Relaxed crystal structures

Fe8Ga (I4/mmm), relaxed in OFR2:
{"group": "I4/mmm", "cell": {"a": 8.486, "c": 2.833}, "sites": [["Fe", "8h", 0.3294, 0.3294, 0], ["Fe", "8i", 0.3332, 0, 0], ["Ga", "2a", 0, 0, 0]]}
